Relaxed structures from a DFT study of one Ru atom on free-standing pristine monolayer 1H-MoSe2

They can include metastable forms and reference structures, such as a clean host or a free molecule. Learned potentials proposed many of the starting structures, and made any amorphous part.

A slab (Mo27RuSe54), relaxed in r2SCAN+rVV10:
82
Lattice="14.8664 8.5831 0 -14.8664 8.5831 0 0 0 17" pbc="T T F"
Se -1.671 0.964 5.983
Se 1.67 0.965 5.983
Se -6.605 3.813 6.034
Se -3.31 3.817 6.027
Se 3.309 3.817 6.028
Se 6.604 3.814 6.036
Se 0 3.851 5.991
Se -11.533 6.658 5.99
Se -8.251 6.674 6.031
Se -4.956 6.677 6.036
Se -1.655 6.684 6.031
Se 1.653 6.684 6.031
Se 4.954 6.677 6.037
Se 8.249 6.673 6.032
Se 11.53 6.657 5.991
Se -9.907 9.542 6.028
Se -6.609 9.536 6.037
Se -3.307 9.537 6.036
Se -0.001 9.539 6.034
Se 3.304 9.537 6.036
Se 6.606 9.535 6.036
Se 9.905 9.54 6.027
Se -4.963 12.391 6.032
Se -1.653 12.391 6.026
Se 1.649 12.391 6.026
Se 4.961 12.391 6.03
Se -0.001 15.237 5.982
Mo -0.001 1.927 7.613
Mo -13.199 7.62 7.612
Mo 13.197 7.619 7.612
Mo -3.305 1.907 7.682
Mo 3.303 1.908 7.683
Mo -8.258 4.767 7.69
Mo -4.954 4.769 7.692
Mo -1.649 4.768 7.678
Mo 1.647 4.769 7.679
Mo 4.953 4.769 7.694
Mo 8.256 4.767 7.692
Mo -9.914 7.626 7.678
Mo -6.608 7.629 7.694
Mo -3.305 7.63 7.694
Mo -0.001 7.632 7.69
Mo 3.303 7.631 7.695
Mo 6.605 7.629 7.695
Mo 9.912 7.626 7.679
Mo -8.261 10.489 7.694
Mo -4.958 10.489 7.695
Mo -1.655 10.491 7.692
Mo 1.652 10.492 7.691
Mo 4.955 10.49 7.694
Mo 8.259 10.488 7.692
Mo -3.307 13.355 7.678
Mo -0.001 13.351 7.681
Mo 3.305 13.355 7.677
Se -1.586 0.915 9.309
Se 1.583 0.915 9.311
Se -6.606 3.813 9.35
Se -3.296 3.81 9.341
Se -0.001 3.794 9.323
Se 3.294 3.81 9.343
Se -11.582 6.686 9.322
Se -8.267 6.676 9.345
Se -1.651 6.669 9.345
Se 1.648 6.67 9.346
Se 8.265 6.677 9.347
Se 11.58 6.685 9.323
Se -9.921 9.531 9.342
Se -0.001 9.539 9.35
Se 9.918 9.531 9.342
Se -4.952 12.403 9.346
Se -1.653 12.407 9.341
Se 1.651 12.408 9.341
Se 4.95 12.403 9.345
Se -0.002 15.336 9.31
Se 6.604 3.814 9.352
Se -4.956 6.674 9.352
Se 4.953 6.675 9.354
Se -6.61 9.536 9.353
Se -3.304 9.538 9.353
Se 3.302 9.539 9.352
Se 6.607 9.537 9.353
Ru -0.004 0.002 11.018

A slab (Mo27RuSe54), relaxed in r2SCAN+rVV10:
82
Lattice="14.8664 8.5831 0 -14.8664 8.5831 0 0 0 17" pbc="T T F"
Se -6.584 3.807 6.224
Se -1.63 6.647 6.241
Se 1.668 6.647 6.241
Se -11.557 6.675 6.241
Se -8.251 6.67 6.222
Se -4.938 6.659 6.224
Se 4.976 6.659 6.225
Se 8.289 6.67 6.223
Se -9.908 9.531 6.241
Se -6.591 9.524 6.213
Se -3.282 9.523 6.213
Se 0.019 9.513 6.223
Se 3.321 9.523 6.213
Se 6.629 9.524 6.213
Se 9.946 9.531 6.241
Se -8.244 12.39 6.225
Se -4.936 12.389 6.213
Se -1.627 12.388 6.225
Se 1.665 12.388 6.225
Se 4.974 12.389 6.213
Se -3.272 15.258 6.241
Se -1.591 0.967 6.339
Se 1.629 0.966 6.338
Se -3.281 3.801 6.251
Se 0.019 3.754 6.339
Se 3.319 3.801 6.252
Se 0.019 15.252 6.252
Mo -3.305 1.923 7.927
Mo -8.244 4.759 7.876
Mo -4.941 4.759 7.897
Mo -1.666 4.761 7.927
Mo 1.704 4.761 7.927
Mo 4.979 4.759 7.897
Mo -9.893 7.618 7.894
Mo -6.592 7.62 7.876
Mo -3.291 7.625 7.879
Mo 0.019 7.617 7.895
Mo 3.329 7.625 7.879
Mo 6.63 7.62 7.876
Mo 9.931 7.618 7.895
Mo -11.524 10.506 7.927
Mo -8.23 10.481 7.879
Mo -4.936 10.479 7.869
Mo -1.633 10.475 7.876
Mo 1.671 10.475 7.876
Mo 4.974 10.479 7.869
Mo 8.268 10.481 7.879
Mo -6.585 13.342 7.876
Mo -3.288 13.331 7.879
Mo 0.019 13.335 7.897
Mo 3.326 13.33 7.879
Mo -1.619 16.17 7.927
Mo 1.657 16.17 7.927
Mo 0.019 1.896 8.039
Se -8.235 6.661 9.539
Se -4.945 6.676 9.54
Se 4.983 6.676 9.54
Se 8.273 6.661 9.54
Se -6.58 9.526 9.533
Se -3.29 9.532 9.533
Se 0.019 9.531 9.54
Se 3.328 9.532 9.533
Se 6.618 9.526 9.533
Se -8.226 12.387 9.54
Se -4.94 12.378 9.533
Se -1.639 12.373 9.54
Se 1.677 12.373 9.54
Se 4.978 12.378 9.533
Se 8.264 12.387 9.54
Se -3.31 3.817 9.587
Se 3.348 3.817 9.587
Se -1.653 6.697 9.554
Se 1.691 6.697 9.555
Se -9.854 9.526 9.554
Se 9.892 9.526 9.554
Se -3.303 15.214 9.555
Se 0.019 15.218 9.587
Se 3.341 15.214 9.554
Se 0.019 3.982 9.697
Se -13.04 9.435 9.697
Se 13.078 9.436 9.697
Ru 0.019 1.895 10.787

A slab (Mo27RuSe54, net moment 2 μB), relaxed in r2SCAN+rVV10:
82
Lattice="14.8664 8.5831 0 -14.8664 8.5831 0 0 0 17" pbc="T T F"
Se -13.007 9.416 6.514
Se 4.962 6.679 6.729
Se 8.252 6.676 6.748
Se -9.87 9.527 6.737
Se -6.595 9.494 6.75
Se -0.004 9.542 6.748
Se 3.315 9.565 6.721
Se -8.262 12.381 6.724
Se -4.975 12.373 6.721
Se -1.652 12.39 6.73
Se 1.664 12.408 6.724
Se 3.332 15.227 6.737
Se -6.54 3.815 6.84
Se 3.284 3.847 6.756
Se -4.923 6.616 6.84
Se -8.223 6.654 6.772
Se -1.658 6.663 6.847
Se 1.645 6.711 6.783
Se 11.528 6.663 6.783
Se -3.307 9.514 6.766
Se 6.625 9.549 6.766
Se 9.918 9.548 6.847
Se 4.998 12.408 6.75
Se -0.039 15.258 6.756
Se -0.009 3.907 6.873
Se 13.13 9.497 6.874
Se -3.207 3.758 7.049
Mo 0.223 1.778 8.153
Mo -8.244 4.763 8.447
Mo 4.966 4.764 8.39
Mo -9.895 7.62 8.399
Mo -6.596 7.618 8.447
Mo 6.596 7.621 8.404
Mo 3.331 7.676 8.388
Mo -11.551 10.486 8.366
Mo -8.241 10.481 8.396
Mo -4.969 10.484 8.4
Mo -1.651 10.503 8.404
Mo 1.659 10.512 8.387
Mo 4.954 10.504 8.4
Mo -6.623 13.333 8.387
Mo -3.33 13.303 8.388
Mo 0.009 13.344 8.39
Mo 3.32 13.339 8.397
Mo 1.66 16.204 8.366
Mo 1.699 4.853 8.482
Mo 9.856 7.605 8.456
Mo -3.306 7.658 8.477
Mo -0.007 7.688 8.456
Mo 8.232 10.477 8.477
Mo -1.702 16.128 8.482
Mo -4.939 4.758 8.556
Mo -1.583 4.947 8.685
Mo 11.442 10.341 8.685
Ru -0.917 2.436 9.85
Se 1.651 0.953 10.03
Se -9.907 9.538 10.04
Se 3.304 15.254 10.04
Se 3.345 3.801 10.058
Se 8.203 6.624 10.076
Se -8.268 6.68 10.09
Se 4.953 6.67 10.052
Se 1.726 6.819 10.086
Se -6.61 9.542 10.075
Se 6.547 9.515 10.083
Se -3.316 9.599 10.083
Se 0.016 9.61 10.076
Se 3.308 9.572 10.053
Se -8.261 12.386 10.051
Se -4.985 12.375 10.053
Se -1.649 12.401 10.052
Se 1.661 12.405 10.052
Se 4.949 12.397 10.075
Se -3.391 15.122 10.086
Se 0.032 15.229 10.058
Se -4.964 6.708 10.152
Se -1.667 6.894 10.219
Se 9.714 9.44 10.219
Se 8.227 12.388 10.152
Se -3.294 3.808 10.273
Se 0.151 4.421 10.486
Se 12.764 9.102 10.486

A slab (Mo27RuSe54, net moment 2 μB), relaxed in r2SCAN+rVV10:
82
Lattice="14.8664 8.5831 0 -14.8664 8.5831 0 0 0 17" pbc="T T F"
Se -9.682 9.395 6.745
Se -0.059 4.027 6.786
Se -8.185 6.592 6.831
Se 4.888 6.628 6.843
Se 8.176 6.623 6.837
Se -4.941 6.657 6.834
Se -1.695 6.779 6.812
Se 1.618 6.829 6.77
Se -12.98 9.421 6.783
Se 9.718 9.448 6.778
Se -6.538 9.508 6.838
Se 6.521 9.49 6.837
Se 13.008 9.502 6.803
Se -3.305 9.577 6.834
Se -0.031 9.607 6.836
Se 3.269 9.565 6.839
Se 8.243 12.346 6.838
Se -8.294 12.355 6.843
Se -4.983 12.402 6.834
Se -1.673 12.444 6.84
Se 1.633 12.428 6.843
Se 4.952 12.371 6.831
Se -0.005 15.302 6.844
Se 3.214 3.708 6.924
Se -3.361 3.767 6.896
Se 11.501 6.674 6.855
Se 3.37 15.213 6.854
Ru -0.981 2.36 8.5
Mo 1.306 2.529 8.5
Mo 4.919 4.722 8.5
Mo -4.997 4.757 8.5
Mo -1.693 4.942 8.5
Mo 1.596 5.071 8.5
Mo -9.785 7.561 8.5
Mo -6.567 7.593 8.5
Mo 6.529 7.584 8.5
Mo 9.795 7.601 8.5
Mo 13.174 7.631 8.5
Mo -3.323 7.675 8.5
Mo -0.032 7.709 8.5
Mo 3.263 7.659 8.5
Mo -11.199 10.186 8.5
Mo 11.277 10.31 8.5
Mo -8.188 10.432 8.5
Mo 8.17 10.428 8.5
Mo -4.938 10.505 8.5
Mo -1.671 10.541 8.5
Mo 1.623 10.526 8.5
Mo 4.914 10.483 8.5
Mo -6.653 13.313 8.5
Mo 3.323 13.323 8.5
Mo 6.614 13.29 8.5
Mo -3.346 13.357 8.5
Mo -0.02 13.394 8.5
Mo 1.696 16.15 8.5
Se 3.214 3.708 10.076
Se -3.361 3.767 10.104
Se 11.501 6.674 10.144
Se 3.37 15.213 10.146
Se -0.06 4.027 10.214
Se -8.185 6.592 10.169
Se 4.888 6.628 10.157
Se 8.176 6.623 10.162
Se -4.941 6.657 10.166
Se -1.695 6.779 10.188
Se 1.618 6.829 10.23
Se -12.979 9.421 10.217
Se 9.718 9.447 10.222
Se -6.537 9.507 10.162
Se 6.521 9.49 10.163
Se 13.007 9.502 10.197
Se -3.305 9.577 10.166
Se -0.031 9.607 10.164
Se 3.269 9.565 10.161
Se 8.243 12.346 10.161
Se -8.294 12.355 10.157
Se -4.983 12.402 10.165
Se -1.673 12.444 10.159
Se 1.633 12.428 10.157
Se 4.952 12.371 10.169
Se -0.005 15.302 10.156
Se -9.682 9.395 10.255

A slab (Mo27RuSe54, net moment 2 μB), relaxed in r2SCAN+rVV10:
82
Lattice="14.8664 8.5831 0 -14.8664 8.5831 0 0 0 17" pbc="T T F"
Se 11.351 6.554 6.512
Se -4.969 6.704 6.72
Se -1.649 6.68 6.748
Se 8.216 6.667 6.738
Se -6.652 9.547 6.75
Se -3.318 9.546 6.724
Se -0.002 9.528 6.729
Se 3.321 9.512 6.72
Se 6.608 9.52 6.725
Se -4.986 12.366 6.737
Se 4.96 12.398 6.748
Se 8.25 12.401 6.73
Se -3.299 3.85 6.783
Se 0.004 3.802 6.848
Se 3.269 3.755 6.841
Se 6.569 3.793 6.772
Se 4.941 6.633 6.75
Se -11.572 6.687 6.847
Se -8.279 6.689 6.766
Se 1.653 6.653 6.766
Se -9.981 9.538 6.841
Se 9.928 9.57 6.756
Se -1.616 12.397 6.755
Se 1.684 12.386 6.782
Se -1.644 1.047 6.872
Se 0.084 15.22 6.869
Se 1.552 0.897 7.049
Mo 12.99 7.499 8.147
Mo -4.985 4.814 8.388
Mo 4.942 4.756 8.447
Mo 8.242 4.759 8.399
Mo -6.608 7.643 8.4
Mo -0.003 7.642 8.403
Mo 3.315 7.623 8.4
Mo 6.587 7.621 8.397
Mo 9.898 7.626 8.367
Mo -3.313 7.651 8.386
Mo 1.676 10.443 8.387
Mo -8.276 10.486 8.447
Mo -4.974 10.478 8.396
Mo -1.662 10.483 8.389
Mo 4.968 10.473 8.387
Mo 8.246 10.486 8.39
Mo -3.313 13.343 8.366
Mo 6.616 13.343 8.404
Mo -3.353 1.991 8.483
Mo -1.647 4.827 8.456
Mo 1.652 4.797 8.478
Mo -9.887 7.616 8.478
Mo 0.047 13.268 8.481
Mo 3.356 13.328 8.456
Mo 3.285 1.897 8.557
Mo -0.072 2.084 8.686
Mo 1.768 16.063 8.685
Ru 14.123 8.155 9.849
Se 8.253 6.677 10.04
Se 11.566 6.678 10.03
Se -4.957 12.393 10.039
Se 6.614 3.819 10.09
Se -3.38 3.957 10.086
Se -8.201 6.654 10.083
Se -4.962 6.711 10.052
Se -1.67 6.749 10.076
Se 1.661 6.738 10.083
Se 4.956 6.681 10.075
Se -6.603 9.536 10.075
Se -3.314 9.544 10.051
Se -0.006 9.541 10.051
Se 3.33 9.515 10.052
Se 6.607 9.525 10.052
Se 9.868 9.524 10.059
Se 1.735 12.262 10.085
Se 5.009 12.347 10.076
Se -1.685 12.368 10.057
Se 8.259 12.392 10.052
Se 3.31 3.846 10.152
Se 0.013 4.032 10.22
Se -11.369 6.58 10.219
Se -9.881 9.527 10.152
Se 1.639 0.947 10.273
Se -1.805 1.558 10.488
Se 0.446 14.825 10.487

A slab (Mo27RuSe54), relaxed in r2SCAN+rVV10:
82
Lattice="14.8664 8.5831 0 -14.8664 8.5831 0 0 0 17" pbc="T T F"
Se -11.313 6.536 6.596
Se 11.312 6.536 6.597
Se -12.934 9.423 6.571
Se 12.932 9.424 6.572
Se 0 15.193 6.575
Se -8.149 6.643 6.744
Se 8.147 6.643 6.744
Se 5.019 12.339 6.75
Se -1.682 12.363 6.714
Se 1.68 12.363 6.713
Se -6.568 3.806 6.772
Se 6.566 3.806 6.773
Se -3.271 3.864 6.819
Se 3.269 3.864 6.818
Se -4.908 6.676 6.792
Se 4.906 6.676 6.792
Se -9.841 9.522 6.754
Se -6.586 9.512 6.762
Se -3.297 9.528 6.779
Se -0.001 9.529 6.797
Se 3.295 9.528 6.779
Se 6.584 9.512 6.762
Se 9.839 9.522 6.754
Se -5.021 12.34 6.75
Se -0.001 3.866 6.912
Se -1.64 6.686 6.851
Se 1.638 6.686 6.851
Ru 0 0.239 7.945
Mo -12.818 7.497 8.261
Mo 12.816 7.498 8.262
Mo -0.001 13.339 8.304
Mo -8.218 4.751 8.417
Mo 8.216 4.751 8.417
Mo -9.816 7.563 8.382
Mo -6.565 7.62 8.436
Mo 6.562 7.62 8.436
Mo 9.813 7.563 8.383
Mo -11.494 10.514 8.401
Mo -8.227 10.473 8.42
Mo -4.963 10.468 8.429
Mo -1.66 10.514 8.429
Mo 1.658 10.514 8.428
Mo 4.96 10.467 8.429
Mo 8.225 10.473 8.42
Mo 11.491 10.514 8.402
Mo -3.361 13.328 8.371
Mo 3.358 13.328 8.37
Mo -4.942 4.777 8.459
Mo 4.94 4.776 8.458
Mo -3.299 7.661 8.471
Mo -0.001 7.665 8.499
Mo 3.297 7.661 8.471
Mo -1.659 4.821 8.555
Mo 1.656 4.821 8.555
Mo -0.002 2.276 8.763
Se -0.001 15.424 9.758
Se -13.082 9.498 10.044
Se -9.87 9.502 10.049
Se 9.867 9.502 10.05
Se 13.08 9.498 10.044
Se -1.638 12.47 10.025
Se 1.636 12.47 10.025
Se -3.342 3.794 10.133
Se 3.339 3.793 10.133
Se -11.426 6.607 10.085
Se 11.423 6.607 10.086
Se -8.203 6.65 10.083
Se -4.943 6.682 10.121
Se 4.941 6.681 10.121
Se 8.2 6.65 10.083
Se -6.598 9.525 10.097
Se 6.595 9.525 10.097
Se -3.301 9.581 10.109
Se -0.001 9.605 10.112
Se 3.299 9.581 10.109
Se -8.264 12.375 10.092
Se -4.979 12.381 10.063
Se 4.977 12.381 10.062
Se 8.261 12.375 10.092
Se -1.675 6.76 10.168
Se 1.673 6.76 10.168
Se -0.001 4.1 10.429

A slab (Mo27RuSe54), relaxed in r2SCAN+rVV10:
82
Lattice="14.8664 8.5831 0 -14.8664 8.5831 0 0 0 17" pbc="T T F"
Ru -0.001 0.001 6.326
Se -1.879 1.084 7.131
Se 1.877 1.085 7.13
Se -0.002 14.998 7.13
Se -6.622 3.822 7.348
Se 6.619 3.822 7.348
Se -3.353 3.862 7.319
Se -0.001 3.87 7.261
Se 3.351 3.863 7.319
Se -11.516 6.648 7.261
Se 11.514 6.648 7.261
Se -8.238 6.672 7.332
Se -1.661 6.697 7.332
Se 1.659 6.697 7.332
Se 8.236 6.672 7.332
Se -0.001 9.521 7.348
Se -9.846 9.554 7.319
Se 9.844 9.554 7.319
Se -1.671 12.332 7.319
Se 1.668 12.332 7.319
Se -4.971 12.38 7.332
Se 4.968 12.38 7.332
Se -4.966 6.687 7.353
Se 4.963 6.687 7.353
Se -6.594 9.539 7.353
Se -3.311 9.523 7.353
Se 3.308 9.523 7.353
Se 6.592 9.539 7.353
Mo 0 1.896 8.814
Mo -13.228 7.636 8.814
Mo 13.225 7.635 8.814
Mo -3.363 1.94 8.969
Mo 3.361 1.94 8.97
Mo -8.268 4.773 9
Mo -4.974 4.782 9.007
Mo -1.663 4.774 8.959
Mo 1.661 4.774 8.959
Mo 4.972 4.782 9.007
Mo 8.266 4.773 9
Mo -9.902 7.636 8.959
Mo -6.611 7.635 9.012
Mo -3.309 7.625 9.012
Mo -0.001 7.62 9
Mo 3.307 7.625 9.012
Mo 6.608 7.635 9.012
Mo 9.9 7.636 8.959
Mo -8.24 10.498 9.007
Mo -4.95 10.489 9.012
Mo -1.657 10.469 9.007
Mo 1.654 10.469 9.007
Mo 4.949 10.489 9.012
Mo 8.237 10.498 9.007
Mo -3.304 13.34 8.959
Mo -0.001 13.285 8.969
Mo 3.302 13.339 8.959
Se -1.625 0.938 10.489
Se 1.623 0.938 10.489
Se -11.622 6.709 10.549
Se -0.001 15.29 10.489
Se -0.001 3.749 10.55
Se -3.3 3.821 10.642
Se 3.297 3.821 10.642
Se 11.619 6.709 10.55
Se -9.909 9.529 10.642
Se 9.907 9.529 10.642
Se -1.661 12.399 10.642
Se 1.659 12.399 10.642
Se -6.622 3.823 10.668
Se 6.62 3.823 10.668
Se -1.648 6.648 10.651
Se 1.646 6.649 10.651
Se -8.286 6.685 10.651
Se -4.964 6.678 10.674
Se 4.962 6.679 10.674
Se 8.284 6.685 10.651
Se -6.602 9.542 10.674
Se -3.303 9.529 10.674
Se -0.001 9.521 10.668
Se 3.301 9.529 10.674
Se 6.6 9.542 10.674
Se -4.935 12.415 10.651
Se 4.933 12.415 10.651

A slab (Mo27RuSe54), relaxed in r2SCAN+rVV10:
82
Lattice="14.8664 8.5831 0 -14.8664 8.5831 0 0 0 17" pbc="T T F"
Se -0.006 4.133 6.649
Se -12.948 9.382 6.649
Se 12.935 9.382 6.649
Se 6.601 3.817 6.85
Se -8.244 6.667 6.847
Se -4.961 6.68 6.85
Se 4.948 6.68 6.85
Se 8.231 6.667 6.847
Se -6.596 9.531 6.847
Se 6.582 9.531 6.847
Se -3.311 9.56 6.847
Se -0.007 9.565 6.847
Se 3.298 9.561 6.847
Se -4.979 12.39 6.847
Se -1.66 12.401 6.85
Se 1.647 12.401 6.85
Se 4.966 12.39 6.847
Se 8.252 12.4 6.85
Se -3.315 3.82 6.876
Se 3.302 3.821 6.876
Se -1.68 6.741 6.857
Se 1.667 6.742 6.856
Se -9.852 9.528 6.856
Se 9.839 9.528 6.856
Se -3.354 15.212 6.856
Se 3.34 15.212 6.857
Se -0.007 15.256 6.876
Mo -0.006 1.91 7.559
Mo -8.257 4.767 8.511
Mo -4.968 4.775 8.513
Mo -1.669 4.838 8.512
Mo 1.656 4.838 8.512
Mo 4.955 4.775 8.513
Mo 8.243 4.767 8.511
Mo -9.881 7.612 8.511
Mo -6.605 7.627 8.511
Mo 6.591 7.627 8.511
Mo 9.867 7.611 8.511
Mo -3.326 7.667 8.51
Mo -0.007 7.675 8.511
Mo 3.313 7.667 8.511
Mo -11.506 10.469 8.511
Mo -8.228 10.49 8.51
Mo -4.962 10.494 8.51
Mo -1.658 10.504 8.511
Mo 1.645 10.505 8.511
Mo 4.949 10.494 8.51
Mo 8.215 10.49 8.51
Mo 11.493 10.469 8.512
Mo -3.332 13.324 8.51
Mo -0.007 13.348 8.513
Mo 3.318 13.324 8.511
Mo -1.711 16.173 8.512
Mo 1.697 16.173 8.512
Ru -0.008 1.911 9.775
Se -3.311 3.818 10.148
Se 3.297 3.818 10.148
Se -0.007 15.261 10.148
Se 6.601 3.816 10.172
Se -8.244 6.666 10.176
Se -4.96 6.681 10.172
Se -1.684 6.744 10.167
Se 1.67 6.744 10.167
Se 4.947 6.681 10.172
Se 8.231 6.666 10.176
Se -9.849 9.529 10.167
Se -6.595 9.531 10.174
Se 6.582 9.531 10.174
Se 9.835 9.529 10.167
Se -3.312 9.561 10.174
Se -0.007 9.565 10.176
Se 3.298 9.561 10.174
Se -4.979 12.389 10.174
Se -1.661 12.402 10.172
Se 1.648 12.402 10.172
Se 4.966 12.389 10.174
Se 8.252 12.399 10.172
Se -3.355 15.208 10.167
Se 3.341 15.208 10.167
Se -0.006 4.163 10.351
Se -12.924 9.368 10.35
Se 12.909 9.367 10.35

A slab (Mo27RuSe54), relaxed in r2SCAN+rVV10:
82
Lattice="14.8664 8.5831 0 -14.8664 8.5831 0 0 0 17" pbc="T T F"
Se -0.005 4.165 6.647
Se -12.924 9.368 6.649
Se 12.911 9.367 6.647
Se -3.311 3.818 6.849
Se 6.601 3.815 6.83
Se -8.245 6.667 6.824
Se -4.961 6.682 6.826
Se -1.683 6.745 6.832
Se 1.67 6.745 6.833
Se 4.947 6.68 6.829
Se 8.231 6.666 6.824
Se -9.849 9.529 6.835
Se -6.596 9.532 6.827
Se 6.581 9.53 6.825
Se 9.835 9.528 6.831
Se -3.312 9.561 6.826
Se -0.007 9.565 6.823
Se 3.298 9.56 6.826
Se -4.98 12.389 6.827
Se -1.661 12.402 6.828
Se 1.648 12.402 6.827
Se 4.966 12.389 6.825
Se 8.251 12.399 6.825
Se -3.355 15.207 6.833
Se 3.341 15.208 6.834
Se 3.298 3.818 6.854
Se -0.006 15.261 6.852
Ru -0.007 1.913 7.226
Mo -8.256 4.767 8.488
Mo -4.968 4.775 8.484
Mo -1.668 4.838 8.486
Mo 1.654 4.838 8.489
Mo 4.955 4.775 8.489
Mo 8.243 4.767 8.491
Mo -9.881 7.611 8.49
Mo -6.605 7.627 8.489
Mo 6.592 7.627 8.489
Mo 9.867 7.611 8.488
Mo -3.326 7.667 8.488
Mo -0.007 7.676 8.488
Mo 3.313 7.667 8.49
Mo -11.509 10.468 8.49
Mo -8.229 10.491 8.491
Mo -4.962 10.494 8.491
Mo -1.658 10.504 8.489
Mo 1.644 10.504 8.489
Mo 4.949 10.494 8.489
Mo 8.215 10.49 8.487
Mo 11.495 10.468 8.485
Mo -3.332 13.324 8.49
Mo -0.006 13.347 8.487
Mo 3.318 13.324 8.489
Mo -1.711 16.174 8.488
Mo 1.697 16.174 8.489
Mo -0.006 1.911 9.442
Se -3.315 3.82 10.121
Se 3.301 3.821 10.125
Se -4.961 6.679 10.148
Se -1.681 6.741 10.141
Se 1.666 6.742 10.143
Se -9.853 9.527 10.145
Se 9.84 9.529 10.141
Se 1.647 12.401 10.15
Se 8.253 12.4 10.148
Se -3.354 15.212 10.143
Se 3.34 15.212 10.144
Se -0.007 15.256 10.124
Se 6.601 3.817 10.152
Se -8.244 6.666 10.154
Se 4.948 6.681 10.151
Se 8.231 6.667 10.154
Se -6.596 9.53 10.154
Se 6.583 9.531 10.152
Se -3.311 9.56 10.153
Se -0.007 9.565 10.153
Se 3.298 9.561 10.153
Se -4.979 12.39 10.154
Se -1.66 12.401 10.15
Se 4.967 12.39 10.152
Se -0.008 4.135 10.351
Se -12.948 9.381 10.353
Se 12.934 9.382 10.35

A slab (Mo27RuSe54, net moment 2 μB), relaxed in r2SCAN+rVV10:
82
Lattice="14.8664 8.5831 0 -14.8664 8.5831 0 0 0 17" pbc="T T F"
Se -0.037 4.11 6.444
Se -12.989 9.377 6.444
Se 1.635 6.95 6.508
Se -9.693 9.405 6.507
Se 3.278 3.813 6.556
Se 4.939 6.706 6.633
Se -8.253 12.388 6.633
Se -8.2 6.596 6.664
Se -4.942 6.616 6.707
Se -1.7 6.738 6.674
Se 8.237 6.676 6.729
Se -6.544 9.499 6.663
Se 6.592 9.532 6.707
Se -3.312 9.562 6.687
Se -0.051 9.648 6.664
Se 3.292 9.63 6.663
Se 8.274 12.348 6.729
Se -4.978 12.407 6.707
Se 4.962 12.398 6.687
Se -1.699 12.455 6.728
Se 1.595 12.459 6.707
Se 3.323 15.206 6.673
Se -3.32 3.701 6.808
Se 11.522 6.704 6.835
Se 9.903 9.508 6.834
Se -0.118 15.322 6.807
Se -1.641 0.974 7.063
Mo 1.267 2.652 7.998
Mo 4.921 4.762 8.233
Mo 1.566 5.148 8.164
Mo -11.288 10.246 8.163
Mo -1.689 4.827 8.325
Mo -9.84 7.583 8.297
Mo -6.592 7.597 8.337
Mo -3.321 7.656 8.347
Mo -0.016 7.734 8.297
Mo 3.274 7.697 8.284
Mo -8.226 10.451 8.284
Mo -4.961 10.484 8.348
Mo 1.62 10.54 8.337
Mo 4.936 10.508 8.348
Mo 3.306 13.343 8.347
Mo 1.672 16.17 8.325
Mo -4.97 4.732 8.408
Mo 8.203 4.742 8.352
Mo 6.545 7.613 8.352
Mo -1.686 10.535 8.361
Mo 8.194 10.468 8.412
Mo -3.368 13.326 8.412
Mo 6.617 13.32 8.361
Mo -0.05 13.377 8.407
Mo 9.818 7.589 8.467
Mo 13.09 7.614 8.604
Mo 11.475 10.41 8.604
Ru -0.49 1.639 9.028
Se 3.132 3.729 9.705
Se 6.503 3.78 9.945
Se 4.862 6.622 9.946
Se -0.029 3.95 9.957
Se -8.237 6.646 9.999
Se -11.524 6.665 9.975
Se -4.957 6.68 10.019
Se -1.653 6.735 9.976
Se 1.626 6.817 9.988
Se -13.125 9.464 9.956
Se -9.813 9.463 9.988
Se -6.608 9.516 9.983
Se -3.321 9.547 10.017
Se 6.518 9.504 10.034
Se -0.026 9.59 9.999
Se 3.274 9.566 9.983
Se -5.04 12.357 10.034
Se 1.643 12.415 10.019
Se 4.944 12.397 10.017
Se -3.299 3.873 10.091
Se 8.13 6.614 10.053
Se 9.719 9.484 10.147
Se -1.69 12.399 10.059
Se 8.23 12.384 10.059
Se -3.457 15.139 10.147
Se 0.042 15.253 10.091
Se 12.755 9.285 10.556

A slab (Mo27RuSe54), relaxed in r2SCAN+rVV10:
82
Lattice="14.8664 8.5831 0 -14.8664 8.5831 0 0 0 17" pbc="T T F"
Se -1.646 1.268 6.65
Se 11.294 6.522 6.646
Se 0.274 15.108 6.649
Se -6.602 3.818 6.848
Se 6.589 3.805 6.846
Se -8.237 6.669 6.846
Se -4.952 6.699 6.845
Se -1.647 6.704 6.845
Se 1.658 6.7 6.846
Se 4.942 6.669 6.846
Se -9.907 9.539 6.85
Se -6.621 9.528 6.846
Se -3.301 9.54 6.847
Se 0.006 9.541 6.847
Se 3.326 9.529 6.845
Se 6.611 9.538 6.849
Se 4.982 12.389 6.845
Se 1.661 0.96 6.877
Se 3.307 3.819 6.85
Se -3.32 3.879 6.855
Se 0.027 3.879 6.856
Se -11.494 6.668 6.856
Se 8.198 6.666 6.855
Se 9.911 9.542 6.874
Se -4.995 12.351 6.855
Se -1.648 12.396 6.873
Se 1.699 12.352 6.854
Mo 13.215 7.63 7.569
Mo 3.314 1.914 8.513
Mo -3.308 1.976 8.51
Mo 0.014 1.977 8.512
Mo 8.226 4.75 8.51
Mo -8.245 4.766 8.51
Mo -4.966 4.805 8.508
Mo -1.647 4.814 8.509
Mo 1.672 4.806 8.51
Mo 4.951 4.766 8.511
Mo -13.149 7.608 8.512
Mo -9.869 7.629 8.51
Mo -6.603 7.632 8.509
Mo -3.299 7.643 8.509
Mo 0.004 7.644 8.509
Mo 3.308 7.633 8.509
Mo 6.575 7.63 8.509
Mo 9.853 7.607 8.51
Mo -8.264 10.488 8.511
Mo -4.972 10.462 8.509
Mo -1.648 10.487 8.51
Mo 1.678 10.464 8.508
Mo 4.97 10.489 8.51
Mo 8.258 10.497 8.511
Mo -3.352 13.314 8.509
Mo 0.056 13.314 8.509
Mo 3.345 13.334 8.509
Ru 13.22 7.634 9.786
Se 1.656 0.957 10.148
Se 9.915 9.539 10.146
Se -1.648 12.401 10.145
Se -6.6 3.819 10.17
Se 3.306 3.82 10.172
Se 6.59 3.805 10.175
Se -3.324 3.883 10.165
Se 0.029 3.884 10.166
Se -11.489 6.668 10.166
Se -8.236 6.67 10.173
Se -4.952 6.699 10.172
Se -1.647 6.704 10.174
Se 1.658 6.701 10.173
Se 4.941 6.671 10.173
Se 8.195 6.668 10.165
Se -9.906 9.537 10.172
Se -6.619 9.528 10.173
Se -3.301 9.541 10.17
Se 0.006 9.542 10.169
Se 3.325 9.529 10.173
Se 6.611 9.538 10.171
Se -4.994 12.347 10.164
Se 1.699 12.347 10.164
Se 4.982 12.389 10.174
Se -1.648 1.305 10.354
Se 11.268 6.505 10.352
Se 0.305 15.088 10.353
